Relaxed point defects in Bi4Si3O12 (I-43d)

Each is one defect in a periodic cell, named by the atoms that it adds and removes. Nearby atoms may have rearranged, and its site needn't be the most stable one. Unless it was free, the lattice is the bulk crystal's, which may come from another functional.

F in place of one O atom (Bi16FO47Si12, charge -1), loosely relaxed in r2SCAN:
76
Lattice="0 0 -10.3123 0 10.3123 0 10.3123 0 0" pbc="T T T"
O 1.202 7.048 -9.96
O 9.148 8.403 -9.878
O 1.288 3.083 -9.697
O 8.829 2.263 -9.598
Bi 9.475 4.373 -9.485
O 6.911 0.444 -9.196
O 3.237 4.787 -9.133
Bi 0.641 1.004 -8.98
O 7.358 4.711 -9.011
Si 0.061 7.75 -9.022
O 2.937 0.76 -8.827
Bi 3.42 6.902 -8.592
Bi 6.87 8.657 -8.591
O 4.717 9.129 -8.368
O 5.539 6.459 -8.295
O 9.736 6.55 -8.111
O 0.861 8.853 -8.113
Si 3.878 0.058 -7.698
Si 6.47 5.232 -7.749
F 9.061 0.129 -7.623
O 9.738 3.859 -7.333
O 5.647 3.967 -7.152
O 4.837 1.239 -7.091
Bi 7.048 1.554 -6.897
Bi 3.577 3.395 -6.925
Si 0.083 2.564 -6.545
O 7.364 5.854 -6.528
O 3.2 5.544 -6.417
O 3 9.769 -6.446
O 6.895 9.808 -6.234
Bi 9.465 6.003 -6.005
Bi 0.849 9.387 -5.99
O 1.371 7.325 -5.713
O 8.98 8.142 -5.724
O 9.199 1.953 -5.594
O 1.346 3.061 -5.629
Si 2.627 6.42 -5.172
Si 7.732 8.991 -5.088
O 4.016 3.172 -4.793
O 6.487 1.987 -4.748
O 3.845 7.328 -4.575
O 6.601 8.073 -4.361
Bi 6.015 5.982 -4.294
Bi 4.322 9.472 -4.296
O 2.029 5.508 -3.96
Si 5.23 2.56 -3.879
O 8.379 9.945 -3.933
O 8.139 5.676 -3.843
O 2.197 9.657 -3.812
Bi 8.642 1.75 -3.466
Bi 1.792 3.384 -3.477
O 0.438 1.208 -3.242
O 9.986 3.931 -3.226
O 4.595 1.353 -2.977
O 5.783 3.816 -2.983
Si 9.058 5.131 -2.611
Si 1.315 10.307 -2.588
O 5.738 6.476 -2.181
O 4.565 8.953 -2.173
O 9.924 6.382 -2.024
O 0.418 9.073 -2.003
Bi 1.734 6.874 -1.752
Bi 8.624 8.643 -1.682
O 2.21 0.629 -1.41
O 8.163 4.517 -1.391
O 1.984 4.76 -1.274
Si 5.167 7.726 -1.288
O 8.389 0.452 -1.194
Bi 6.018 4.321 -0.868
Bi 4.231 0.863 -0.812
O 6.513 2.221 -0.707
O 3.771 2.982 -0.618
O 3.93 7.14 -0.397
O 6.411 8.288 -0.391
Si 7.69 1.337 -0.012
Si 2.553 3.892 -0.007

F in place of one O atom (Bi16FO47Si12, charge -3), loosely relaxed in r2SCAN:
76
Lattice="0 0 -10.3123 0 10.3123 0 10.3123 0 0" pbc="T T T"
Si 2.634 3.954 -10.277
O 1.123 6.782 -10.007
O 9.214 8.366 -9.896
O 8.57 2.338 -9.497
O 1.412 3.28 -9.487
Bi 9.461 4.327 -9.426
O 6.824 0.414 -9.24
O 3.458 4.874 -9.193
O 7.329 4.86 -9.056
Si 0.067 7.59 -9.05
O 3.081 0.788 -8.866
Bi 0.644 0.992 -8.605
Bi 6.92 8.637 -8.578
Bi 3.435 6.96 -8.541
O 4.782 9.12 -8.403
O 5.544 6.54 -8.193
O 9.594 6.479 -8.143
O 1.016 8.493 -8.133
Si 3.958 0.049 -7.717
Si 6.46 5.259 -7.742
F 8.945 0.06 -7.646
O 5.652 3.92 -7.273
O 9.527 3.99 -7.233
O 4.859 1.245 -7.055
Bi 3.583 3.398 -6.985
Bi 7.05 1.574 -6.916
Si 10.309 2.694 -6.564
O 7.308 5.784 -6.456
O 3.134 9.662 -6.479
O 3.37 5.507 -6.376
Bi 0.92 9.568 -6.207
O 6.813 9.834 -6.21
Bi 9.481 6.073 -5.981
O 1.37 7.121 -5.795
O 8.831 8.144 -5.832
O 9.18 1.966 -5.591
O 1.259 3.238 -5.65
Si 2.646 6.371 -5.184
Si 7.675 8.993 -5.099
O 6.498 2.057 -4.768
O 3.984 3.112 -4.841
O 3.819 7.341 -4.568
Bi 5.974 5.977 -4.309
O 6.564 8.069 -4.34
Bi 4.346 9.482 -4.306
Si 5.209 2.559 -3.899
O 2.154 5.46 -3.911
O 8.319 9.944 -3.933
O 8.087 5.677 -3.807
O 2.275 9.743 -3.791
Bi 8.627 1.748 -3.486
Bi 1.791 3.36 -3.511
O 0.411 1.191 -3.284
O 9.981 3.934 -3.229
O 4.61 1.35 -2.997
O 5.706 3.836 -3.002
Si 1.337 0.026 -2.602
Si 9.041 5.125 -2.615
O 5.654 6.448 -2.158
O 4.635 8.974 -2.166
O 9.937 6.381 -2.084
O 0.471 9.087 -1.998
Bi 1.763 6.815 -1.77
Bi 8.682 8.662 -1.673
O 2.185 0.74 -1.434
O 8.16 4.503 -1.396
O 2.087 4.727 -1.308
Si 5.173 7.735 -1.269
O 8.422 0.462 -1.151
Bi 6.007 4.297 -0.869
Bi 4.195 0.862 -0.773
O 6.466 2.167 -0.813
O 3.819 2.981 -0.558
O 3.897 7.261 -0.361
O 6.461 8.212 -0.381
Si 7.625 1.335 -0.019

F in place of one O atom (Bi16FO47Si12, charge -2, atomic moments summing to 0.8 μB), loosely relaxed in r2SCAN:
76
Lattice="0 0 -10.3123 0 10.3123 0 10.3123 0 0" pbc="T T T"
Si 2.587 3.91 -10.291
O 1.159 6.889 -9.982
O 9.175 8.364 -9.902
O 8.736 2.287 -9.551
O 1.352 3.155 -9.57
Bi 9.466 4.35 -9.454
O 6.875 0.435 -9.218
O 3.337 4.83 -9.158
O 7.338 4.769 -9.03
Si 0.055 7.652 -9.044
O 3.025 0.764 -8.841
Bi 0.66 0.99 -8.746
Bi 3.433 6.937 -8.57
Bi 6.915 8.654 -8.589
O 4.772 9.127 -8.385
O 5.541 6.497 -8.239
O 9.647 6.499 -8.135
O 0.927 8.656 -8.132
Si 3.934 0.046 -7.7
Si 6.463 5.243 -7.743
F 9.014 0.066 -7.649
O 9.619 3.94 -7.271
O 5.639 3.947 -7.202
O 4.851 1.243 -7.06
Bi 3.567 3.406 -6.952
Bi 7.043 1.583 -6.9
Si 0.031 2.632 -6.559
O 7.342 5.812 -6.491
O 3.092 9.691 -6.458
O 3.249 5.539 -6.405
O 6.858 9.834 -6.223
Bi 0.888 9.499 -6.104
Bi 9.465 6.043 -5.992
O 1.386 7.296 -5.754
O 8.904 8.151 -5.789
O 9.189 1.948 -5.594
O 1.298 3.141 -5.642
Si 2.624 6.421 -5.179
Si 7.704 8.996 -5.1
O 6.491 2.039 -4.761
O 3.995 3.156 -4.815
O 3.836 7.328 -4.555
O 6.577 8.073 -4.367
Bi 5.99 5.979 -4.3
Bi 4.338 9.474 -4.301
O 2.047 5.498 -3.956
Si 5.215 2.568 -3.889
O 8.344 9.944 -3.932
O 8.115 5.683 -3.829
O 2.234 9.705 -3.818
Bi 8.634 1.747 -3.472
Bi 1.784 3.38 -3.495
O 0.426 1.2 -3.259
O 9.974 3.928 -3.229
O 4.605 1.355 -2.99
O 5.738 3.832 -2.99
Si 1.33 0.006 -2.598
Si 9.046 5.129 -2.615
O 5.703 6.469 -2.174
O 4.605 8.971 -2.165
O 9.931 6.378 -2.055
O 0.45 9.075 -2.005
Bi 1.745 6.832 -1.764
Bi 8.65 8.646 -1.69
O 2.207 0.676 -1.427
O 8.155 4.518 -1.395
O 2.022 4.729 -1.285
Si 5.176 7.735 -1.278
O 8.407 0.45 -1.176
Bi 6.009 4.313 -0.867
Bi 4.219 0.86 -0.793
O 6.505 2.203 -0.753
O 3.796 2.977 -0.58
O 3.92 7.199 -0.38
O 6.443 8.253 -0.386
Si 7.673 1.338 -0.015

F in place of one O atom (Bi16FO47Si12, atomic moments summing to 0.7 μB), loosely relaxed in r2SCAN:
76
Lattice="0 0 -10.3123 0 10.3123 0 10.3123 0 0" pbc="T T T"
Si 2.548 3.838 -10.296
O 1.205 7.041 -9.91
O 9.13 8.398 -9.935
O 8.91 2.191 -9.78
O 1.314 2.933 -9.743
Bi 0.723 0.763 -9.536
Bi 9.445 4.274 -9.52
O 7.086 0.396 -9.134
O 3.147 4.731 -9.059
O 2.923 0.544 -9.018
Si 10.307 7.7 -9.035
O 7.324 4.484 -8.948
Bi 3.427 6.87 -8.601
Bi 6.871 8.588 -8.621
O 5.545 6.353 -8.391
O 4.753 9.065 -8.371
O 9.613 6.502 -8.166
O 0.677 8.844 -8.103
Si 6.426 5.137 -7.755
Si 3.839 10.296 -7.791
O 9.715 3.778 -7.38
O 4.737 1.225 -7.206
O 5.519 3.923 -7.131
F 0.954 1.617 -6.87
Bi 6.844 1.719 -6.923
Bi 3.422 3.453 -6.867
O 7.306 5.755 -6.525
O 2.983 9.687 -6.536
O 7.114 9.915 -6.401
Si 10.305 2.795 -6.255
O 3.233 5.559 -6.343
Bi 9.42 6.013 -6.042
Bi 0.888 9.363 -5.985
O 8.958 8.128 -5.786
O 1.355 7.285 -5.69
O 9.094 2.029 -5.532
O 1.101 3.591 -5.406
Si 7.739 9.032 -5.176
Si 2.629 6.435 -5.106
O 6.38 1.987 -4.805
O 3.903 3.141 -4.748
O 3.85 7.374 -4.578
O 6.538 8.133 -4.535
Bi 6.008 6.013 -4.312
Bi 4.338 9.488 -4.314
O 8.366 9.932 -3.97
Si 5.166 2.569 -3.88
O 2.188 9.678 -3.882
O 2.115 5.581 -3.814
O 8.139 5.73 -3.817
Bi 8.586 1.715 -3.407
O 0.398 1.217 -3.292
Bi 1.74 3.475 -3.316
O 9.923 3.914 -3.051
O 4.627 1.326 -2.978
O 5.762 3.807 -2.992
Si 1.303 0.011 -2.658
Si 9.015 5.172 -2.554
O 5.759 6.501 -2.197
O 4.522 8.936 -2.199
O 0.412 9.094 -2.052
O 9.919 6.406 -1.983
Bi 1.737 6.895 -1.715
Bi 8.617 8.59 -1.745
O 2.253 0.672 -1.526
O 8.29 0.392 -1.277
O 8.09 4.621 -1.324
Si 5.153 7.726 -1.304
O 1.965 4.765 -1.205
Bi 4.283 0.841 -0.852
Bi 5.966 4.31 -0.861
O 6.479 2.195 -0.658
O 3.786 2.971 -0.609
O 3.934 7.109 -0.402
O 6.383 8.335 -0.421
Si 7.688 1.289 -0.05

F in place of one O atom (Bi32FO95Si24, charge +1), relaxed in r2SCAN:
152
Lattice="-10.3123 -10.3123 0 -10.3123 0 -10.3123 0 -10.3123 -10.3123" pbc="T T T"
Bi -19.677 -19.831 -20.059
Bi -13.746 -12.041 -18.904
O -15.078 -14.255 -18.676
O -9.722 -11.631 -18.435
Si -14.177 -15.467 -18.061
F -9.74 -8.814 -17.662
O -15.065 -16.691 -17.441
Bi -17.166 -17.181 -17.193
O -13.291 -14.85 -16.834
O -7.352 -10.91 -16.824
O -17.43 -15.068 -16.692
O -13.493 -10.721 -16.693
Si -10.366 -7.63 -16.672
Bi -11.187 -14.648 -16.33
Bi -9.455 -11.259 -16.285
O -8.945 -13.308 -16.079
O -11.647 -12.508 -16.053
O -11.52 -8.397 -15.864
O -9.079 -7.139 -15.849
Si -18.048 -14.179 -15.468
Si -12.885 -11.611 -15.466
O -14.248 -18.663 -15.08
O -16.689 -17.429 -15.069
O -14.113 -12.501 -14.857
O -16.825 -13.29 -14.848
Bi -14.618 -14.619 -14.606
Bi -16.312 -11.183 -14.622
Bi -6.004 -11.165 -14.609
Si -15.467 -18.05 -14.18
O -18.658 -15.077 -14.246
O -12.275 -10.716 -14.242
O -12.5 -14.87 -14.11
O -8.142 -10.952 -14.117
Bi -12.049 -18.896 -13.755
Bi -12.036 -8.616 -13.713
Bi -8.575 -6.867 -13.707
O -10.705 -16.694 -13.503
O -9.916 -9.096 -13.495
O -10.7 -6.377 -13.52
O -14.847 -16.83 -13.286
O -16.07 -8.953 -13.282
O -5.769 -8.962 -13.289
Si -11.599 -15.474 -12.889
Si -9.025 -10.325 -12.889
Si -11.593 -5.155 -12.901
O -14.856 -14.113 -12.494
O -16.074 -11.656 -12.495
O -5.771 -11.674 -12.496
O -10.709 -14.248 -12.277
O -9.919 -11.545 -12.275
O -10.706 -3.932 -12.279
Bi -18.903 -13.743 -12.03
Bi -8.587 -13.749 -12.031
Bi -12.035 -12.055 -12.036
O -12.484 -16.083 -11.653
O -18.45 -9.706 -11.657
O -8.124 -9.712 -11.673
O -12.485 -5.778 -11.679
Si -15.471 -12.888 -11.604
Si -5.155 -12.896 -11.604
O -8.35 -15.875 -11.537
O -12.281 -9.918 -11.549
O -1.952 -9.92 -11.528
O -8.351 -5.552 -11.535
Bi -14.619 -16.333 -11.168
Bi -6.008 -9.464 -11.168
Bi -16.218 -9.43 -11.181
Bi -14.601 -5.983 -11.185
O -14.12 -8.141 -10.944
O -3.793 -8.132 -10.923
O -16.805 -7.34 -10.943
O -6.514 -7.34 -10.936
O -16.696 -13.503 -10.714
O -6.376 -13.517 -10.714
O -14.251 -12.27 -10.71
O -3.93 -12.278 -10.716
Si -7.724 -16.773 -10.327
Si -12.887 -9.026 -10.32
Si -2.572 -9.027 -10.307
Si -7.734 -6.45 -10.313
O -9.094 -13.507 -9.92
O -11.541 -12.272 -9.918
O -9.085 -3.156 -9.911
O -11.541 -1.962 -9.916
O -11.65 -18.454 -9.7
O -8.939 -17.712 -9.748
O -11.671 -8.125 -9.714
O -8.959 -7.342 -9.705
Bi -11.191 -16.331 -9.483
Bi -9.456 -9.462 -9.465
Bi -11.163 -6.009 -9.464
O -7.143 -15.886 -9.087
O -13.511 -9.915 -9.103
O -3.196 -9.918 -9.087
O -7.122 -5.556 -9.092
O -13.282 -16.086 -8.958
Si -10.317 -12.89 -9.029
O -17.682 -9.695 -8.955
O -7.34 -9.703 -8.961
O -13.282 -5.768 -8.968
Si -10.316 -2.559 -9.013
Bi -6.884 -13.752 -8.596
Bi -13.756 -12.036 -8.593
Bi -6.875 -3.437 -8.596
O -15.882 -11.531 -8.365
O -5.555 -11.544 -8.356
O -4.757 -3.936 -8.361
O -10.937 -14.108 -8.137
O -9.698 -11.668 -8.136
O -10.916 -3.791 -8.123
Si -16.772 -10.314 -7.74
Si -6.448 -10.323 -7.742
Si -3.867 -5.156 -7.737
O -10.951 -16.802 -7.323
O -9.702 -8.958 -7.346
O -10.933 -6.513 -7.343
O -15.873 -9.083 -7.153
O -5.555 -9.1 -7.124
O -4.758 -6.385 -7.131
Bi -13.746 -8.593 -6.887
Bi -3.453 -8.604 -6.888
Bi -6.878 -6.885 -6.884
O -7.336 -10.935 -6.514
Si -10.314 -7.737 -6.451
O -2.981 -4.535 -6.514
O -13.526 -10.704 -6.378
O -7.109 -4.768 -6.378
Bi -11.174 -14.57 -6.011
Bi -9.455 -11.16 -6.028
O -8.959 -13.282 -5.764
O -11.675 -12.47 -5.781
O -11.535 -8.351 -5.556
O -9.092 -7.119 -5.56
Si -12.901 -11.588 -5.156
Si -7.711 -3.884 -5.149
O -3.928 -8.357 -4.762
O -6.376 -7.13 -4.764
O -6.503 -2.975 -4.544
O -3.802 -2.178 -4.538
Bi -4.295 -4.301 -4.311
O -12.282 -10.702 -3.932
Si -5.147 -7.731 -3.875
O -8.338 -4.765 -3.93
O -8.123 -10.926 -3.795
O -2.177 -4.536 -3.806
Bi -8.587 -6.88 -3.443
O -9.92 -9.086 -3.181
O -4.532 -6.51 -2.983
Si -9.034 -10.32 -2.599
O -4.535 -3.807 -2.183
O -9.917 -11.515 -1.929
Bi -1.74 -1.728 -1.717

F in place of one O atom (Bi16FO47Si12, charge +1), relaxed in HSE06:
76
Lattice="0 0 -10.3123 0 10.3123 0 10.3123 0 0" pbc="T T T"
Si 7.737 1.284 -10.311
O 1.217 7.15 -9.911
O 9.084 8.356 -9.914
O 1.38 2.905 -9.753
Bi 0.973 0.801 -9.742
O 8.957 2.18 -9.711
Bi 9.419 4.279 -9.466
O 7.107 0.395 -9.102
O 3.165 4.739 -9.092
O 2.942 0.609 -8.95
O 7.343 4.544 -8.96
Si 10.304 7.752 -9.014
Bi 3.442 6.856 -8.615
Bi 6.853 8.6 -8.607
O 5.544 6.363 -8.375
O 4.738 9.087 -8.366
O 9.696 6.531 -8.126
O 0.596 8.983 -8.125
Si 6.444 5.161 -7.746
Si 3.85 10.3 -7.741
F 0.562 1.503 -7.347
O 9.667 3.824 -7.318
O 4.749 1.214 -7.15
O 5.56 3.937 -7.13
Bi 6.845 1.691 -6.877
Bi 3.471 3.456 -6.868
O 7.324 5.793 -6.527
O 2.964 9.704 -6.513
Si 10.255 2.685 -6.36
O 3.205 5.552 -6.371
O 7.116 9.91 -6.377
Bi 9.414 6.041 -6.031
Bi 0.876 9.359 -6.004
O 1.368 7.322 -5.758
O 8.968 8.147 -5.748
O 9.103 1.93 -5.546
O 1.224 3.179 -5.539
Si 7.731 9.032 -5.15
Si 2.599 6.432 -5.147
O 6.371 1.953 -4.766
O 3.943 3.192 -4.759
O 3.802 7.339 -4.535
O 6.516 8.135 -4.537
Bi 6.029 6.028 -4.284
Bi 4.299 9.432 -4.286
Si 5.165 2.583 -3.873
O 1.98 5.544 -3.934
O 8.343 9.924 -3.931
O 8.129 5.764 -3.791
O 2.176 9.684 -3.788
Bi 8.587 1.692 -3.418
Bi 1.724 3.464 -3.417
O 0.389 1.221 -3.163
O 9.93 3.943 -3.199
O 4.549 1.366 -2.969
O 5.787 3.794 -2.979
Si 9.033 5.156 -2.58
Si 1.276 10.3 -2.589
O 5.773 6.514 -2.178
O 4.548 8.963 -2.18
O 9.917 6.377 -1.96
O 0.392 9.11 -1.921
Bi 1.707 6.865 -1.694
Bi 8.588 8.587 -1.697
O 8.152 4.533 -1.35
O 2.173 0.601 -1.339
Si 5.153 7.735 -1.291
O 8.349 0.395 -1.223
O 1.96 4.75 -1.219
Bi 4.398 0.9 -0.883
Bi 6.035 4.305 -0.888
O 6.509 2.17 -0.626
O 3.815 2.975 -0.633
O 3.932 7.116 -0.404
O 6.371 8.352 -0.399
Si 2.589 3.85 -0.012

F in place of one O atom (Bi16FO47Si12, atomic moments summing to 0.7 μB), relaxed in HSE06:
76
Lattice="0 0 -10.3123 0 10.3123 0 10.3123 0 0" pbc="T T T"
Si 2.548 3.839 -10.299
O 1.202 7.056 -9.911
O 9.133 8.396 -9.939
O 8.922 2.181 -9.775
O 1.316 2.939 -9.747
Bi 0.76 0.794 -9.521
Bi 9.426 4.259 -9.499
O 7.102 0.392 -9.132
O 3.15 4.729 -9.066
O 2.929 0.551 -9.017
Si 10.307 7.709 -9.035
O 7.323 4.488 -8.945
Bi 3.44 6.851 -8.619
Bi 6.854 8.604 -8.64
O 5.542 6.35 -8.385
O 4.753 9.071 -8.375
O 9.62 6.509 -8.171
O 0.661 8.862 -8.109
Si 6.426 5.136 -7.755
Si 3.836 10.295 -7.794
O 9.718 3.764 -7.386
O 4.733 1.218 -7.2
O 5.518 3.926 -7.134
F 0.953 1.621 -6.856
Bi 6.825 1.7 -6.904
Bi 3.437 3.471 -6.848
O 7.304 5.753 -6.528
O 2.982 9.682 -6.545
O 7.114 9.914 -6.395
Si 10.302 2.795 -6.253
O 3.227 5.558 -6.338
Bi 9.401 6.031 -6.064
Bi 0.908 9.345 -6
O 8.951 8.127 -5.783
O 1.357 7.28 -5.696
O 9.095 2.028 -5.531
O 1.09 3.597 -5.408
Si 7.736 9.03 -5.175
Si 2.626 6.434 -5.106
O 6.37 1.988 -4.806
O 3.907 3.146 -4.749
O 3.846 7.368 -4.576
O 6.537 8.131 -4.538
Bi 6.029 6.028 -4.292
Bi 4.316 9.466 -4.295
O 8.357 9.93 -3.97
Si 5.161 2.569 -3.88
O 2.18 9.675 -3.885
O 2.108 5.586 -3.814
O 8.143 5.732 -3.811
Bi 8.601 1.697 -3.427
O 0.395 1.212 -3.286
Bi 1.724 3.495 -3.331
O 4.62 1.33 -2.981
O 5.759 3.802 -2.992
O 9.926 3.92 -3.05
Si 1.302 0.009 -2.66
Si 9.015 5.171 -2.553
O 5.757 6.503 -2.195
O 4.525 8.932 -2.2
O 9.919 6.402 -1.983
O 0.413 9.101 -2.043
Bi 1.721 6.882 -1.7
Bi 8.634 8.604 -1.73
O 2.256 0.662 -1.535
O 8.304 0.391 -1.268
O 8.093 4.616 -1.328
Si 5.152 7.726 -1.306
O 1.966 4.768 -1.203
Bi 4.269 0.857 -0.872
Bi 5.987 4.284 -0.881
O 6.491 2.189 -0.65
O 3.78 2.97 -0.612
O 3.938 7.111 -0.402
O 6.378 8.332 -0.423
Si 7.698 1.286 -0.045

F in place of one O atom (Bi16FO47Si12, charge -1), loosely relaxed in HSE06:
76
Lattice="0 0 -10.3123 0 10.3123 0 10.3123 0 0" pbc="T T T"
O 1.198 7.055 -9.96
O 9.152 8.396 -9.882
O 1.285 3.09 -9.686
O 8.841 2.261 -9.611
Bi 9.461 4.352 -9.464
O 6.908 0.452 -9.198
O 3.229 4.792 -9.132
O 7.357 4.697 -9.009
Si 0.061 7.754 -9.019
Bi 0.656 1.031 -8.945
O 2.933 0.756 -8.826
Bi 3.438 6.885 -8.604
Bi 6.858 8.676 -8.605
O 4.72 9.134 -8.363
O 5.542 6.447 -8.301
O 9.735 6.552 -8.116
O 0.862 8.854 -8.116
Si 6.47 5.224 -7.754
Si 3.874 0.058 -7.7
F 9.067 0.151 -7.631
O 9.735 3.853 -7.333
O 5.643 3.964 -7.157
O 4.84 1.231 -7.095
Bi 7.039 1.54 -6.882
Bi 3.586 3.407 -6.915
Si 0.079 2.564 -6.548
O 7.36 5.841 -6.535
O 3.002 9.765 -6.45
O 3.204 5.539 -6.409
O 6.896 9.803 -6.235
Bi 9.444 6.018 -6.031
Bi 0.865 9.378 -6.017
O 1.38 7.324 -5.718
O 8.974 8.136 -5.728
O 9.203 1.96 -5.592
O 1.335 3.065 -5.632
Si 2.629 6.419 -5.172
Si 7.733 8.988 -5.094
O 4.015 3.161 -4.798
O 6.481 1.984 -4.749
O 3.842 7.325 -4.573
O 6.603 8.074 -4.367
Bi 6.034 5.997 -4.276
Bi 4.305 9.451 -4.277
O 2.03 5.505 -3.966
Si 5.225 2.553 -3.88
O 8.375 9.945 -3.942
O 8.144 5.686 -3.834
O 2.197 9.656 -3.81
Bi 8.656 1.735 -3.482
Bi 1.769 3.405 -3.493
O 0.44 1.201 -3.238
O 9.985 3.936 -3.219
O 4.588 1.353 -2.977
O 5.774 3.81 -2.99
Si 9.059 5.135 -2.607
Si 1.319 10.306 -2.588
O 5.744 6.483 -2.176
O 4.565 8.948 -2.173
O 9.929 6.378 -2.017
O 0.42 9.081 -2
Bi 1.721 6.856 -1.735
Bi 8.644 8.663 -1.662
O 2.215 0.623 -1.413
O 8.165 4.527 -1.389
O 1.986 4.762 -1.265
Si 5.167 7.727 -1.287
O 8.384 0.45 -1.188
Bi 6.037 4.301 -0.894
Bi 4.217 0.89 -0.829
O 6.522 2.225 -0.703
O 3.764 2.985 -0.606
O 3.937 7.14 -0.393
O 6.404 8.295 -0.391
Si 7.694 1.34 -0.009
Si 2.549 3.892 0

F in place of one O atom (Bi16FO47Si12, charge -2, atomic moments summing to 0.8 μB), relaxed in HSE06:
76
Lattice="0 0 -10.3123 0 10.3123 0 10.3123 0 0" pbc="T T T"
Si 2.582 3.912 -10.289
O 1.159 6.892 -9.988
O 9.18 8.357 -9.91
O 8.743 2.285 -9.565
O 1.345 3.167 -9.576
Bi 9.455 4.334 -9.44
O 6.879 0.443 -9.214
O 3.335 4.828 -9.159
Si 0.057 7.647 -9.05
O 7.333 4.749 -9.025
O 3.028 0.766 -8.844
Bi 0.669 1.023 -8.72
Bi 3.445 6.917 -8.584
Bi 6.9 8.675 -8.601
O 4.775 9.131 -8.379
O 5.545 6.487 -8.254
O 9.648 6.497 -8.145
O 0.924 8.642 -8.134
Si 3.934 0.052 -7.706
Si 6.465 5.239 -7.745
F 9.041 0.083 -7.648
O 9.626 3.937 -7.274
O 5.635 3.956 -7.189
O 4.856 1.243 -7.068
Bi 7.027 1.567 -6.884
Bi 3.574 3.418 -6.939
Si 0.029 2.636 -6.556
O 7.341 5.813 -6.499
O 3.089 9.703 -6.466
O 3.259 5.532 -6.393
O 6.865 9.831 -6.23
Bi 0.905 9.47 -6.131
Bi 9.455 6.058 -6.019
O 1.387 7.282 -5.757
O 8.901 8.146 -5.786
O 9.191 1.964 -5.588
O 1.287 3.149 -5.639
Si 2.623 6.417 -5.179
Si 7.706 8.996 -5.105
O 6.48 2.02 -4.757
O 3.998 3.149 -4.818
O 3.828 7.326 -4.553
O 6.582 8.079 -4.368
Bi 6.014 6.003 -4.283
Bi 4.314 9.458 -4.281
O 2.048 5.495 -3.957
Si 5.21 2.562 -3.886
O 8.347 9.949 -3.946
O 8.12 5.693 -3.822
O 2.234 9.705 -3.807
Bi 8.648 1.732 -3.482
Bi 1.765 3.395 -3.509
O 0.426 1.196 -3.251
O 9.973 3.932 -3.219
O 4.591 1.362 -2.983
O 5.74 3.827 -2.996
Si 1.329 0.005 -2.596
Si 9.046 5.132 -2.612
O 5.723 6.477 -2.169
O 4.59 8.955 -2.166
O 9.936 6.371 -2.048
O 0.444 9.081 -2.005
Bi 1.733 6.821 -1.751
Bi 8.667 8.663 -1.675
O 2.203 0.663 -1.42
O 8.152 4.528 -1.397
O 2.028 4.734 -1.285
Si 5.178 7.734 -1.278
O 8.395 0.444 -1.172
Bi 6.027 4.294 -0.887
Bi 4.197 0.879 -0.802
O 6.51 2.206 -0.751
O 3.783 2.977 -0.58
O 3.937 7.181 -0.377
O 6.434 8.27 -0.387
Si 7.672 1.339 -0.014

F in place of one O atom (Bi16FO47Si12, charge -3), loosely relaxed in HSE06:
76
Lattice="0 0 -10.3123 0 10.3123 0 10.3123 0 0" pbc="T T T"
Si 2.626 3.959 -10.276
O 1.131 6.799 -10.011
O 9.215 8.353 -9.901
O 8.586 2.33 -9.519
O 1.4 3.304 -9.491
Bi 9.449 4.313 -9.416
O 6.828 0.419 -9.24
O 3.455 4.871 -9.195
Si 0.072 7.589 -9.054
O 7.323 4.839 -9.048
O 3.085 0.786 -8.874
Bi 0.647 1.043 -8.556
Bi 3.45 6.942 -8.56
Bi 6.904 8.654 -8.595
O 4.785 9.124 -8.39
O 5.547 6.534 -8.21
O 9.607 6.477 -8.148
O 1.005 8.496 -8.132
Si 3.959 0.058 -7.723
F 8.965 0.075 -7.651
Si 6.461 5.259 -7.743
O 5.647 3.933 -7.255
O 9.536 3.982 -7.239
O 4.867 1.249 -7.07
Bi 3.592 3.414 -6.974
Bi 7.036 1.565 -6.898
Si 10.306 2.69 -6.566
O 7.307 5.792 -6.465
O 3.126 9.692 -6.485
O 3.376 5.504 -6.37
Bi 0.932 9.562 -6.23
O 6.826 9.835 -6.214
Bi 9.48 6.089 -6.001
O 1.364 7.101 -5.793
O 8.836 8.143 -5.822
O 9.179 1.977 -5.585
O 1.249 3.222 -5.647
Si 2.643 6.365 -5.185
Si 7.68 8.995 -5.102
O 6.485 2.031 -4.766
O 3.99 3.112 -4.849
O 3.807 7.342 -4.571
Bi 6 5.999 -4.297
O 6.571 8.076 -4.342
Bi 4.319 9.463 -4.281
Si 5.203 2.553 -3.901
O 2.157 5.451 -3.915
O 8.325 9.95 -3.946
O 8.094 5.686 -3.801
O 2.274 9.733 -3.765
Bi 8.637 1.732 -3.491
Bi 1.776 3.371 -3.523
O 0.408 1.183 -3.275
O 9.982 3.935 -3.225
O 4.587 1.359 -2.997
O 5.715 3.827 -3.012
Si 1.331 0.022 -2.592
Si 9.044 5.125 -2.615
O 5.681 6.453 -2.156
O 4.624 8.956 -2.168
O 9.945 6.368 -2.076
O 0.46 9.091 -1.992
Bi 1.751 6.804 -1.764
Bi 8.691 8.669 -1.661
O 2.171 0.73 -1.418
O 8.157 4.508 -1.403
O 2.087 4.733 -1.308
Si 5.18 7.731 -1.271
O 8.412 0.449 -1.148
Bi 6.026 4.28 -0.895
Bi 4.166 0.878 -0.779
O 6.474 2.167 -0.817
O 3.799 2.977 -0.56
O 3.918 7.24 -0.359
O 6.454 8.231 -0.381
Si 7.625 1.333 -0.022
